Relaxed structures from a DFT study of the etch step (*N)2(*NH)SiF + HF(g) + H2O(g) → (*N)2SiF2···*NH2 + H2O(g) (HF adding across the Si-N back bond (to *NH), with H2O as the proton's relay) on β-Si3N4(0001) with 6.0 OH and 6.0 NH per nm²

They can include metastable forms, forms that only their symmetry keeps from distorting, and reference structures, such as a clean host or a free molecule. Many lattices were held, and may come from another functional. Learned potentials proposed many of the starting structures, and made any amorphous part.

A slab (2 F, 38 H, 60 N, 9 O and 45 Si atoms), relaxed in r2SCAN+rVV10 with the first 60 atoms held:
154
Lattice="13.1581 0 0 -6.5791 11.3953 0 0 0 25" pbc="T T F"
H 10.907 0.976 6
H 6.859 1.361 6
H 1.971 1.461 6
H 4.328 4.775 6
H 0.28 5.159 6
H 8.55 5.26 6
H -2.251 8.573 6
H 6.859 8.958 6
H 1.971 9.058 6
H 4.546 1.866 6.36
H -0.657 2.727 6.36
H 9.269 3.005 6.359
H -2.033 5.664 6.36
H 5.922 6.525 6.36
H 2.689 6.803 6.359
H 4.546 9.463 6.36
H -0.657 10.323 6.36
H -3.89 10.602 6.359
N 8.772 0 7.197
Si 10.487 0.212 7.197
Si 7.731 1.379 7.197
Si 1.52 2.207 7.197
N -0.203 2.392 7.197
N 4.609 2.426 7.197
N 8.752 2.779 7.197
N 2.193 3.798 7.197
Si 3.908 4.011 7.197
Si 1.152 5.177 7.197
Si 8.099 6.006 7.197
N -1.97 6.225 7.197
N 6.376 6.191 7.197
N 2.173 6.577 7.197
N -4.386 7.597 7.197
Si -2.672 7.809 7.197
Si 7.731 8.975 7.197
Si 1.52 9.804 7.197
N -0.203 9.989 7.197
N 4.609 10.023 7.197
N -4.406 10.375 7.197
N 4.386 0 8.649
N 10.985 1.02 8.649
N 1.97 1.372 8.649
N 6.783 1.406 8.649
Si 5.059 1.591 8.649
Si -1.152 2.42 8.649
Si 9.251 3.586 8.649
N -2.193 3.799 8.649
N 4.406 4.818 8.649
N 0.203 5.205 8.649
N 8.549 5.171 8.649
Si -1.52 5.389 8.649
Si 5.427 6.218 8.649
Si 2.672 7.384 8.649
N 4.386 7.597 8.649
N -2.173 8.617 8.649
N 1.97 8.969 8.649
N 6.782 9.003 8.649
Si 5.059 9.188 8.649
Si -1.152 10.017 8.649
Si -3.908 11.183 8.649
Si 10.489 0.201 10.097
Si 7.74 1.39 10.094
Si 1.51 2.215 10.092
N -0.22 2.386 10.107
N 4.618 2.414 10.097
N 8.766 2.789 10.097
N 2.192 3.804 10.111
Si 3.912 3.999 10.096
Si 1.157 5.191 10.101
Si 8.085 6.008 10.097
N -1.967 6.202 10.101
N 6.359 6.194 10.098
N 2.185 6.59 10.097
N -4.385 7.596 10.12
Si -2.664 7.792 10.1
Si 7.741 8.986 10.096
Si 1.5 9.804 10.097
N -0.224 9.994 10.102
N 4.612 10.008 10.099
N -4.398 10.391 10.098
N 2.191 11.393 10.123
N 1.99 1.402 11.533
N 6.797 1.426 11.544
N 4.417 4.795 11.546
N 8.523 5.171 11.547
N -2.167 8.591 11.549
N 1.941 8.969 11.547
N 6.794 9.008 11.541
N 10.981 0.996 11.56
Si 5.075 1.589 11.558
Si -1.15 2.397 11.584
Si 9.251 3.605 11.556
N 0.22 5.223 11.551
Si -1.5 5.381 11.57
Si 5.416 6.203 11.56
Si 2.664 7.396 11.561
Si 5.08 9.177 11.553
Si -1.176 10 11.563
Si -3.916 11.205 11.561
N 4.386 0.004 11.66
N -2.188 3.789 11.668
N 4.385 7.595 11.658
N -4.431 10.334 12.93
Si 10.452 0.202 12.993
Si 7.726 1.355 13.003
Si 1.545 2.229 12.983
N -0.139 2.347 12.959
N 4.581 2.455 12.967
N 8.758 2.726 12.957
Si 3.889 4.028 13.015
Si 1.14 5.159 13.031
Si 8.117 6.015 13.015
N -2.023 6.249 12.96
N 6.411 6.215 12.967
N 2.183 6.528 12.962
Si -2.697 7.827 13.022
Si 7.734 8.961 13.006
Si 1.518 9.798 13.01
N -0.178 10.008 12.968
N 4.564 10.027 12.974
N 2.195 3.803 13.139
N 8.764 7.596 13.147
N 2.178 11.381 13.141
H 4.158 1.828 13.648
H 9.529 2.675 13.62
H 2.952 6.435 13.628
H 6.11 6.932 13.629
H 4.055 9.4 13.601
H -0.491 10.706 13.643
H -2.444 5.626 13.65
H -3.852 10.491 13.749
H -0.534 2.708 13.828
H 5.963 9.513 14.144
F 2.131 1.373 14.202
H 8.42 4.233 14.244
H 5.269 5.205 14.236
H 1.878 8.025 14.245
O 10.928 1.056 14.334
O 6.768 1.327 14.326
H 6.055 1.985 14.265
O 4.352 4.892 14.32
O 0.185 5.181 14.338
O 8.626 5.178 14.32
H -0.539 5.822 14.261
O -2.234 8.667 14.34
O 6.744 8.95 14.311
H -1.312 8.959 14.283
O 2.058 8.98 14.317
H 10.331 0.937 15.083
H 12.415 0.31 15.202
H -6.083 10.894 15.647
O 13.027 0.169 15.945
F 0.238 2.669 15.86
H 0.26 1.721 16.004

A slab (2 F, 38 H, 60 N, 9 O and 45 Si atoms), relaxed in r2SCAN+rVV10 with the first 60 atoms held:
154
Lattice="13.1581 0 0 -6.5791 11.3953 0 0 0 25" pbc="T T F"
H 10.907 0.976 6
H 6.859 1.361 6
H 1.971 1.461 6
H 4.328 4.775 6
H 0.28 5.159 6
H 8.55 5.26 6
H -2.251 8.573 6
H 6.859 8.958 6
H 1.971 9.058 6
H 4.546 1.866 6.36
H -0.657 2.727 6.36
H 9.269 3.005 6.359
H -2.033 5.664 6.36
H 5.922 6.525 6.36
H 2.689 6.803 6.359
H 4.546 9.463 6.36
H -0.657 10.323 6.36
H -3.89 10.602 6.359
N 8.772 0 7.197
Si 10.487 0.212 7.197
Si 7.731 1.379 7.197
Si 1.52 2.207 7.197
N -0.203 2.392 7.197
N 4.609 2.426 7.197
N 8.752 2.779 7.197
N 2.193 3.798 7.197
Si 3.908 4.011 7.197
Si 1.152 5.177 7.197
Si 8.099 6.006 7.197
N -1.97 6.225 7.197
N 6.376 6.191 7.197
N 2.173 6.577 7.197
N -4.386 7.597 7.197
Si -2.672 7.809 7.197
Si 7.731 8.975 7.197
Si 1.52 9.804 7.197
N -0.203 9.989 7.197
N 4.609 10.023 7.197
N -4.406 10.375 7.197
N 4.386 0 8.649
N 10.985 1.02 8.649
N 1.97 1.372 8.649
N 6.783 1.406 8.649
Si 5.059 1.591 8.649
Si -1.152 2.42 8.649
Si 9.251 3.586 8.649
N -2.193 3.799 8.649
N 4.406 4.818 8.649
N 0.203 5.205 8.649
N 8.549 5.171 8.649
Si -1.52 5.389 8.649
Si 5.427 6.218 8.649
Si 2.672 7.384 8.649
N 4.386 7.597 8.649
N -2.173 8.617 8.649
N 1.97 8.969 8.649
N 6.782 9.003 8.649
Si 5.059 9.188 8.649
Si -1.152 10.017 8.649
Si -3.908 11.183 8.649
Si 10.49 0.189 10.091
Si 7.742 1.377 10.091
Si 1.515 2.192 10.148
N -0.217 2.404 10.09
N 4.616 2.41 10.098
N 8.768 2.779 10.093
N 2.196 3.787 10.117
Si 3.911 3.996 10.091
Si 1.168 5.176 10.092
Si 8.087 6.013 10.09
N -1.954 6.214 10.099
N 6.365 6.196 10.09
N 2.181 6.586 10.097
N -4.378 7.598 10.107
Si -2.662 7.801 10.098
Si 7.746 8.989 10.095
Si 1.495 9.8 10.1
N -0.229 10.003 10.104
N 4.624 10.008 10.099
N -4.407 10.407 10.12
N 2.197 11.385 10.114
N 10.985 1 11.549
N 6.806 1.399 11.537
Si -1.207 2.418 11.485
Si 9.235 3.6 11.549
N 4.406 4.82 11.521
N 0.229 5.188 11.548
N 8.521 5.163 11.533
Si 5.42 6.209 11.548
N -2.164 8.599 11.548
N 1.934 8.964 11.547
N 6.795 8.961 11.532
N 1.887 1.394 11.645
Si 5.086 1.594 11.561
N 10.956 3.81 11.638
Si -1.49 5.394 11.556
Si 2.668 7.401 11.559
Si 5.086 9.171 11.555
Si -1.182 10.022 11.571
Si -3.963 11.224 11.617
N 4.359 0.014 11.691
N 4.386 7.592 11.651
N 4.697 2.527 12.949
N 4.585 10.045 12.929
Si 10.462 0.185 13
Si 7.734 1.344 13.002
N -0.224 2.437 12.963
N 8.767 2.716 12.952
Si 3.921 4.048 12.99
Si 1.184 5.151 13.008
Si 8.119 5.989 13.001
N -1.989 6.242 12.967
N 6.418 6.192 12.953
N 2.182 6.537 12.968
Si -2.682 7.818 13.008
Si 7.707 8.878 13.001
Si 1.533 9.799 13.017
N -0.172 10.017 12.969
N -4.511 10.303 12.989
N 2.23 3.799 13.126
N 8.791 7.555 13.099
N 2.19 11.383 13.125
Si 1.618 2.201 13.29
H -0.423 3.298 13.499
H -0.704 1.758 13.579
H 4.287 1.903 13.64
H -2.469 5.623 13.624
H 2.954 6.452 13.632
H 6.102 6.878 13.639
H -0.477 10.718 13.645
H 9.508 2.683 13.65
H 4.382 9.441 13.719
H -3.818 10.342 13.735
F 2.73 1.175 13.974
H -0.56 5.732 14.182
O 11.016 1.014 14.309
O 6.782 1.322 14.328
H 6.095 2.006 14.275
H 8.409 4.227 14.276
O 4.34 4.925 14.306
O 0.163 5.084 14.281
H 5.269 5.202 14.266
O 8.644 5.168 14.313
H 1.853 8.036 14.271
O -2.246 8.673 14.325
O 6.711 8.692 14.288
H -1.332 8.997 14.262
O 2.042 8.986 14.335
H -5.801 11.134 14.447
H 11.707 0.525 14.811
F 1.043 2.301 14.887
H 6.551 9.437 14.886
O -6.404 11.239 15.21
H 0.563 0.6 15.68

A slab (2 F, 38 H, 60 N, 9 O and 45 Si atoms), relaxed in r2SCAN+rVV10 with the first 60 atoms held:
154
Lattice="13.1581 0 0 -6.5791 11.3953 0 0 0 25" pbc="T T F"
H 10.907 0.976 6
H 6.859 1.361 6
H 1.971 1.461 6
H 4.328 4.775 6
H 0.28 5.159 6
H 8.55 5.26 6
H -2.251 8.573 6
H 6.859 8.958 6
H 1.971 9.058 6
H 4.546 1.866 6.36
H -0.657 2.727 6.36
H 9.269 3.005 6.359
H -2.033 5.664 6.36
H 5.922 6.525 6.36
H 2.689 6.803 6.359
H 4.546 9.463 6.36
H -0.657 10.323 6.36
H -3.89 10.602 6.359
N 8.772 0 7.197
Si 10.487 0.212 7.197
Si 7.731 1.379 7.197
Si 1.52 2.207 7.197
N -0.203 2.392 7.197
N 4.609 2.426 7.197
N 8.752 2.779 7.197
N 2.193 3.798 7.197
Si 3.908 4.011 7.197
Si 1.152 5.177 7.197
Si 8.099 6.006 7.197
N -1.97 6.225 7.197
N 6.376 6.191 7.197
N 2.173 6.577 7.197
N -4.386 7.597 7.197
Si -2.672 7.809 7.197
Si 7.731 8.975 7.197
Si 1.52 9.804 7.197
N -0.203 9.989 7.197
N 4.609 10.023 7.197
N -4.406 10.375 7.197
N 4.386 0 8.649
N 10.985 1.02 8.649
N 1.97 1.372 8.649
N 6.783 1.406 8.649
Si 5.059 1.591 8.649
Si -1.152 2.42 8.649
Si 9.251 3.586 8.649
N -2.193 3.799 8.649
N 4.406 4.818 8.649
N 0.203 5.205 8.649
N 8.549 5.171 8.649
Si -1.52 5.389 8.649
Si 5.427 6.218 8.649
Si 2.672 7.384 8.649
N 4.386 7.597 8.649
N -2.173 8.617 8.649
N 1.97 8.969 8.649
N 6.782 9.003 8.649
Si 5.059 9.188 8.649
Si -1.152 10.017 8.649
Si -3.908 11.183 8.649
Si 10.486 0.201 10.099
Si 7.741 1.39 10.095
Si 1.512 2.215 10.089
N -0.216 2.388 10.101
N 4.618 2.412 10.098
N 8.764 2.791 10.098
N 2.194 3.804 10.117
Si 3.915 3.999 10.097
Si 1.158 5.192 10.1
Si 8.085 6.007 10.099
N -1.966 6.203 10.101
N 6.359 6.198 10.099
N 2.187 6.589 10.098
N -4.386 7.597 10.122
Si -2.663 7.792 10.1
Si 7.739 8.987 10.096
Si 1.502 9.805 10.096
N -0.223 9.991 10.1
N 4.612 10.008 10.101
N -4.397 10.391 10.099
N 2.189 11.393 10.111
N 1.998 1.398 11.534
N 6.801 1.424 11.545
N 4.42 4.797 11.546
N 8.52 5.172 11.55
N 1.941 8.968 11.544
N 6.793 9.019 11.545
N 10.975 0.998 11.551
Si 5.083 1.586 11.558
Si -1.16 2.391 11.567
Si 9.246 3.6 11.564
N 0.219 5.225 11.551
Si -1.503 5.377 11.569
Si 5.415 6.21 11.561
Si 2.662 7.399 11.562
N -2.164 8.588 11.551
Si 5.073 9.189 11.565
Si -1.167 9.997 11.566
Si -3.907 11.201 11.559
N 4.392 0.001 11.66
N 10.967 3.788 11.66
N 4.383 7.601 11.665
N -0.13 2.37 12.928
N -4.415 10.336 12.94
Si 10.47 0.234 13.024
Si 7.736 1.349 13.007
Si 1.542 2.242 12.961
N 4.579 2.454 12.962
N 8.751 2.731 12.968
Si 3.899 4.029 13.013
Si 1.14 5.154 13.026
Si 8.116 6.015 13.017
N -2.021 6.242 12.965
N 6.412 6.222 12.967
N 2.179 6.524 12.963
Si -2.691 7.822 13.022
Si 7.741 8.964 12.997
Si 1.529 9.806 13.008
N -0.172 10.007 12.971
N 4.574 10.041 12.995
N 2.204 3.805 13.141
N 8.766 7.599 13.15
N 2.189 11.38 13.115
H 9.522 2.637 13.634
H -2.46 5.62 13.646
H 2.943 6.441 13.634
H 6.102 6.928 13.636
H 4.041 9.42 13.612
H -0.478 10.715 13.64
H 4.196 1.827 13.664
H -3.754 10.403 13.71
H -0.61 2.61 13.79
H 5.947 9.534 14.087
H 8.453 4.232 14.241
O 10.916 1.19 14.256
O 6.764 1.3 14.321
F 2.041 1.411 14.253
H 6.087 1.993 14.302
O 4.356 4.888 14.324
O 0.194 5.139 14.347
H 5.274 5.199 14.251
O 8.632 5.184 14.323
H -0.536 5.774 14.293
H 1.873 8.033 14.253
O -2.237 8.675 14.334
H -1.316 8.977 14.275
O 2.07 8.983 14.31
O 6.737 8.981 14.303
H 11.105 0.801 15.146
H 1.236 0.227 15.549
H -5.831 10.154 15.596
O -5.766 10.972 16.129
H 6.024 11.332 16.397
F 11.629 0.138 16.495

A slab (2 F, 38 H, 60 N, 9 O and 45 Si atoms), relaxed in r2SCAN+rVV10 with the first 60 atoms held:
154
Lattice="13.1581 0 0 -6.5791 11.3953 0 0 0 25" pbc="T T F"
H 10.907 0.976 6
H 6.859 1.361 6
H 1.971 1.461 6
H 4.328 4.775 6
H 0.28 5.159 6
H 8.55 5.26 6
H -2.251 8.573 6
H 6.859 8.958 6
H 1.971 9.058 6
H 4.546 1.866 6.36
H -0.657 2.727 6.36
H 9.269 3.005 6.359
H -2.033 5.664 6.36
H 5.922 6.525 6.36
H 2.689 6.803 6.359
H 4.546 9.463 6.36
H -0.657 10.323 6.36
H -3.89 10.602 6.359
N 8.772 0 7.197
Si 10.487 0.212 7.197
Si 7.731 1.379 7.197
Si 1.52 2.207 7.197
N -0.203 2.392 7.197
N 4.609 2.426 7.197
N 8.752 2.779 7.197
N 2.193 3.798 7.197
Si 3.908 4.011 7.197
Si 1.152 5.177 7.197
Si 8.099 6.006 7.197
N -1.97 6.225 7.197
N 6.376 6.191 7.197
N 2.173 6.577 7.197
N -4.386 7.597 7.197
Si -2.672 7.809 7.197
Si 7.731 8.975 7.197
Si 1.52 9.804 7.197
N -0.203 9.989 7.197
N 4.609 10.023 7.197
N -4.406 10.375 7.197
N 4.386 0 8.649
N 10.985 1.02 8.649
N 1.97 1.372 8.649
N 6.783 1.406 8.649
Si 5.059 1.591 8.649
Si -1.152 2.42 8.649
Si 9.251 3.586 8.649
N -2.193 3.799 8.649
N 4.406 4.818 8.649
N 0.203 5.205 8.649
N 8.549 5.171 8.649
Si -1.52 5.389 8.649
Si 5.427 6.218 8.649
Si 2.672 7.384 8.649
N 4.386 7.597 8.649
N -2.173 8.617 8.649
N 1.97 8.969 8.649
N 6.782 9.003 8.649
Si 5.059 9.188 8.649
Si -1.152 10.017 8.649
Si -3.908 11.183 8.649
Si 10.488 0.201 10.1
Si 7.741 1.39 10.095
Si 1.51 2.217 10.089
N -0.218 2.389 10.102
N 4.618 2.414 10.097
N 8.767 2.79 10.099
N 2.193 3.806 10.115
Si 3.913 3.999 10.096
Si 1.158 5.193 10.099
Si 8.086 6.006 10.099
N -1.966 6.203 10.101
N 6.359 6.196 10.099
N 2.187 6.59 10.098
N -4.384 7.595 10.123
Si -2.662 7.793 10.101
Si 7.741 8.984 10.094
Si 1.501 9.806 10.096
N -0.224 9.992 10.101
N 4.612 10.007 10.101
N -4.397 10.389 10.1
N 2.19 11.394 10.111
N 1.991 1.4 11.53
N 6.802 1.429 11.545
N 4.418 4.797 11.546
N 0.219 5.227 11.55
N 8.523 5.17 11.55
N 1.942 8.971 11.545
N 6.791 9.001 11.54
N 10.985 0.991 11.554
Si 5.083 1.589 11.557
Si -1.156 2.389 11.575
Si 9.251 3.599 11.564
Si -1.502 5.379 11.567
Si 5.414 6.208 11.559
Si 2.66 7.401 11.563
N -2.165 8.591 11.553
Si 5.074 9.185 11.561
Si -1.17 10.002 11.567
Si -3.911 11.205 11.56
N 4.389 0.005 11.658
N -2.186 3.787 11.667
N 4.382 7.599 11.666
N -0.132 2.369 12.948
N -4.438 10.342 12.93
Si 10.477 0.228 13.031
Si 7.738 1.352 13.007
Si 1.55 2.233 12.972
N 4.582 2.456 12.964
N 8.759 2.732 12.971
Si 3.897 4.029 13.013
Si 1.142 5.156 13.022
Si 8.118 6.013 13.015
N -2.024 6.242 12.962
N 6.412 6.218 12.966
N 2.176 6.529 12.966
Si -2.69 7.827 13.027
Si 7.742 8.962 12.989
Si 1.53 9.814 13.007
N -0.172 10.013 12.971
N 4.587 10.038 12.995
N 2.201 3.807 13.14
N 2.194 11.386 13.109
N 8.766 7.598 13.155
H 4.167 1.827 13.649
H 9.528 2.641 13.637
H -2.468 5.62 13.639
H 2.947 6.437 13.63
H 6.102 6.928 13.63
H 4.053 9.418 13.61
H -0.479 10.723 13.639
H -0.543 2.811 13.765
H -3.935 10.56 13.784
H 5.958 9.546 14.089
F 2.116 1.396 14.212
H 8.452 4.229 14.236
H 5.277 5.202 14.231
H 1.876 8.035 14.235
O 10.843 1.121 14.331
O 6.762 1.309 14.317
H 6.059 1.976 14.26
O 4.359 4.894 14.319
O 0.181 5.134 14.335
O 8.627 5.182 14.324
H -0.55 5.769 14.266
O -2.219 8.655 14.347
H -1.307 8.978 14.268
O 2.07 8.986 14.309
O 6.737 8.976 14.303
H 11.68 1.038 14.831
H -5.643 9.839 15.614
F -0.202 1.074 15.897
H 0.45 0.343 16.008
O -5.228 10.569 16.128
H -5.086 10.241 17.021

A slab (2 F, 38 H, 60 N, 9 O and 45 Si atoms), relaxed in r2SCAN+rVV10 with the first 60 atoms held:
154
Lattice="13.1581 0 0 -6.5791 11.3953 0 0 0 25" pbc="T T F"
H 10.907 0.976 6
H 6.859 1.361 6
H 1.971 1.461 6
H 4.328 4.775 6
H 0.28 5.159 6
H 8.55 5.26 6
H -2.251 8.573 6
H 6.859 8.958 6
H 1.971 9.058 6
H 4.546 1.866 6.36
H -0.657 2.727 6.36
H 9.269 3.005 6.359
H -2.033 5.664 6.36
H 5.922 6.525 6.36
H 2.689 6.803 6.359
H 4.546 9.463 6.36
H -0.657 10.323 6.36
H -3.89 10.602 6.359
N 8.772 0 7.197
Si 10.487 0.212 7.197
Si 7.731 1.379 7.197
Si 1.52 2.207 7.197
N -0.203 2.392 7.197
N 4.609 2.426 7.197
N 8.752 2.779 7.197
N 2.193 3.798 7.197
Si 3.908 4.011 7.197
Si 1.152 5.177 7.197
Si 8.099 6.006 7.197
N -1.97 6.225 7.197
N 6.376 6.191 7.197
N 2.173 6.577 7.197
N -4.386 7.597 7.197
Si -2.672 7.809 7.197
Si 7.731 8.975 7.197
Si 1.52 9.804 7.197
N -0.203 9.989 7.197
N 4.609 10.023 7.197
N -4.406 10.375 7.197
N 4.386 0 8.649
N 10.985 1.02 8.649
N 1.97 1.372 8.649
N 6.783 1.406 8.649
Si 5.059 1.591 8.649
Si -1.152 2.42 8.649
Si 9.251 3.586 8.649
N -2.193 3.799 8.649
N 4.406 4.818 8.649
N 0.203 5.205 8.649
N 8.549 5.171 8.649
Si -1.52 5.389 8.649
Si 5.427 6.218 8.649
Si 2.672 7.384 8.649
N 4.386 7.597 8.649
N -2.173 8.617 8.649
N 1.97 8.969 8.649
N 6.782 9.003 8.649
Si 5.059 9.188 8.649
Si -1.152 10.017 8.649
Si -3.908 11.183 8.649
Si 10.488 0.201 10.1
Si 7.741 1.39 10.095
Si 1.509 2.217 10.089
N -0.218 2.389 10.102
N 4.618 2.414 10.097
N 8.767 2.791 10.099
N 2.193 3.806 10.114
Si 3.914 4 10.096
Si 1.158 5.192 10.099
Si 8.086 6.006 10.099
N -1.966 6.203 10.101
N 6.359 6.196 10.099
N 2.187 6.59 10.098
N -4.384 7.596 10.123
Si -2.662 7.793 10.101
Si 7.74 8.985 10.094
Si 1.501 9.806 10.095
N -0.224 9.992 10.101
N 4.612 10.007 10.101
N -4.397 10.389 10.099
N 2.19 11.394 10.111
N 1.989 1.399 11.53
N 6.802 1.429 11.545
N 4.417 4.798 11.546
N 0.219 5.227 11.55
N 1.942 8.97 11.544
N 6.792 9.004 11.541
N 10.985 0.991 11.553
Si 5.083 1.59 11.558
Si -1.156 2.389 11.575
Si 9.251 3.599 11.565
N 8.523 5.171 11.55
Si -1.503 5.379 11.567
Si 5.414 6.209 11.56
Si 2.66 7.4 11.562
N -2.165 8.591 11.552
Si 5.074 9.186 11.561
Si -1.17 10.002 11.566
Si -3.91 11.205 11.559
N 4.39 0.006 11.658
N -2.186 3.788 11.667
N 4.382 7.6 11.666
N -0.132 2.369 12.947
N -4.432 10.34 12.93
Si 10.476 0.23 13.031
Si 7.738 1.352 13.007
Si 1.55 2.231 12.973
N 4.582 2.456 12.964
N 8.758 2.732 12.971
Si 3.896 4.029 13.013
Si 1.142 5.155 13.022
Si 8.117 6.013 13.016
N -2.024 6.243 12.962
N 6.412 6.22 12.967
N 2.176 6.529 12.966
Si -2.69 7.827 13.026
Si 7.744 8.964 12.99
Si 1.529 9.813 13.006
N -0.172 10.012 12.97
N 4.586 10.039 12.996
N 2.2 3.805 13.141
N 2.193 11.385 13.107
N 8.765 7.598 13.157
H 4.169 1.828 13.65
H 9.528 2.637 13.637
H -2.468 5.621 13.639
H 2.947 6.436 13.629
H 6.103 6.93 13.631
H 4.05 9.419 13.611
H -0.479 10.721 13.638
H -0.541 2.814 13.765
H -3.906 10.542 13.775
H 5.951 9.55 14.072
F 2.12 1.392 14.21
H 8.454 4.227 14.234
H 5.276 5.202 14.232
H 1.875 8.031 14.227
O 10.834 1.125 14.33
O 6.763 1.306 14.318
H 6.064 1.977 14.27
O 4.358 4.893 14.319
O 0.181 5.135 14.335
O 8.627 5.181 14.324
H -0.55 5.771 14.265
O -2.222 8.657 14.346
H -1.308 8.977 14.271
O 2.067 8.982 14.307
O 6.734 8.988 14.301
H 11.679 1.071 14.823
H 7.437 9.872 15.627
F -0.199 1.161 15.848
H 0.399 0.389 16.006
O -5.357 10.582 16.205
H -5.363 10.239 17.104

A slab (2 F, 38 H, 60 N, 9 O and 45 Si atoms), relaxed in r2SCAN+rVV10 with the first 60 atoms held:
154
Lattice="13.1581 0 0 -6.5791 11.3953 0 0 0 25" pbc="T T F"
H 10.907 0.976 6
H 6.859 1.361 6
H 1.971 1.461 6
H 4.328 4.775 6
H 0.28 5.159 6
H 8.55 5.26 6
H -2.251 8.573 6
H 6.859 8.958 6
H 1.971 9.058 6
H 4.546 1.866 6.36
H -0.657 2.727 6.36
H 9.269 3.005 6.359
H -2.033 5.664 6.36
H 5.922 6.525 6.36
H 2.689 6.803 6.359
H 4.546 9.463 6.36
H -0.657 10.323 6.36
H -3.89 10.602 6.359
N 8.772 0 7.197
Si 10.487 0.212 7.197
Si 7.731 1.379 7.197
Si 1.52 2.207 7.197
N -0.203 2.392 7.197
N 4.609 2.426 7.197
N 8.752 2.779 7.197
N 2.193 3.798 7.197
Si 3.908 4.011 7.197
Si 1.152 5.177 7.197
Si 8.099 6.006 7.197
N -1.97 6.225 7.197
N 6.376 6.191 7.197
N 2.173 6.577 7.197
N -4.386 7.597 7.197
Si -2.672 7.809 7.197
Si 7.731 8.975 7.197
Si 1.52 9.804 7.197
N -0.203 9.989 7.197
N 4.609 10.023 7.197
N -4.406 10.375 7.197
N 4.386 0 8.649
N 10.985 1.02 8.649
N 1.97 1.372 8.649
N 6.783 1.406 8.649
Si 5.059 1.591 8.649
Si -1.152 2.42 8.649
Si 9.251 3.586 8.649
N -2.193 3.799 8.649
N 4.406 4.818 8.649
N 0.203 5.205 8.649
N 8.549 5.171 8.649
Si -1.52 5.389 8.649
Si 5.427 6.218 8.649
Si 2.672 7.384 8.649
N 4.386 7.597 8.649
N -2.173 8.617 8.649
N 1.97 8.969 8.649
N 6.782 9.003 8.649
Si 5.059 9.188 8.649
Si -1.152 10.017 8.649
Si -3.908 11.183 8.649
Si 10.489 0.198 10.096
Si 7.742 1.392 10.094
Si 1.514 2.215 10.087
N -0.216 2.383 10.102
N 4.619 2.413 10.098
N 8.77 2.79 10.099
N 2.197 3.802 10.11
Si 3.916 4 10.095
Si 1.159 5.188 10.101
Si 8.086 6.007 10.1
N -1.964 6.207 10.103
N 6.359 6.194 10.097
N 2.183 6.59 10.1
N 8.77 7.595 10.112
Si -2.668 7.796 10.098
Si 7.74 8.984 10.096
Si 1.499 9.804 10.097
N -0.224 9.995 10.101
N 4.611 10.007 10.1
N -4.402 10.392 10.097
N 2.191 11.394 10.123
N 1.99 1.396 11.529
N 6.799 1.424 11.544
N 4.42 4.796 11.545
N 8.53 5.175 11.549
N -2.202 8.618 11.538
N 1.942 8.97 11.548
N 6.792 9.01 11.541
N 10.984 0.996 11.558
Si 5.078 1.588 11.558
Si -1.152 2.399 11.57
Si 9.257 3.611 11.559
N 0.225 5.199 11.554
Si -1.496 5.392 11.575
Si 5.421 6.206 11.563
Si 2.658 7.395 11.567
Si 5.079 9.176 11.556
Si -1.18 10 11.561
Si -3.916 11.196 11.561
N 4.385 0.007 11.664
N -2.18 3.789 11.665
N 4.38 7.594 11.666
N -1.985 6.292 12.928
N -4.445 10.344 12.94
Si 10.452 0.204 12.987
Si 7.727 1.357 13.002
Si 1.554 2.23 12.964
N -0.136 2.336 12.956
N 4.589 2.456 12.969
N 8.755 2.727 12.952
Si 3.901 4.03 13.011
Si 1.135 5.151 13.028
Si 8.135 6.014 13.025
N 6.421 6.217 12.962
N 2.163 6.528 12.972
Si -2.693 7.829 13.017
Si 7.728 8.958 13.009
Si 1.516 9.799 13.011
N -0.177 10.005 12.961
N 4.567 10.036 12.971
N 2.205 3.799 13.133
N 8.766 7.603 13.139
N 2.179 11.383 13.146
H 9.504 2.716 13.641
H 2.934 6.439 13.637
H 6.122 6.935 13.624
H 4.08 9.408 13.615
H 4.171 1.829 13.652
H -3.816 10.444 13.732
H -0.508 10.677 13.653
H -0.56 2.771 13.77
H -1.82 5.817 13.811
F 2.115 1.39 14.215
H 5.269 5.226 14.224
H 5.995 9.544 14.194
O 6.775 1.333 14.332
H 6.067 1.996 14.274
H 8.354 4.245 14.284
O 4.356 4.896 14.317
O 0.141 5.151 14.316
O 8.588 5.182 14.349
H 1.85 8.036 14.265
O -2.25 8.674 14.341
H -1.31 8.902 14.331
O 6.741 8.93 14.314
O 2.052 8.986 14.323
O 10.91 1.052 14.35
H 0.327 4.491 15.01
H 10.269 0.914 15.06
H 12.418 0.709 15.228
H 0.713 0.253 15.536
O -0.045 0.711 15.92
H 0.277 2.121 16.023
F 0.427 3.107 16.013
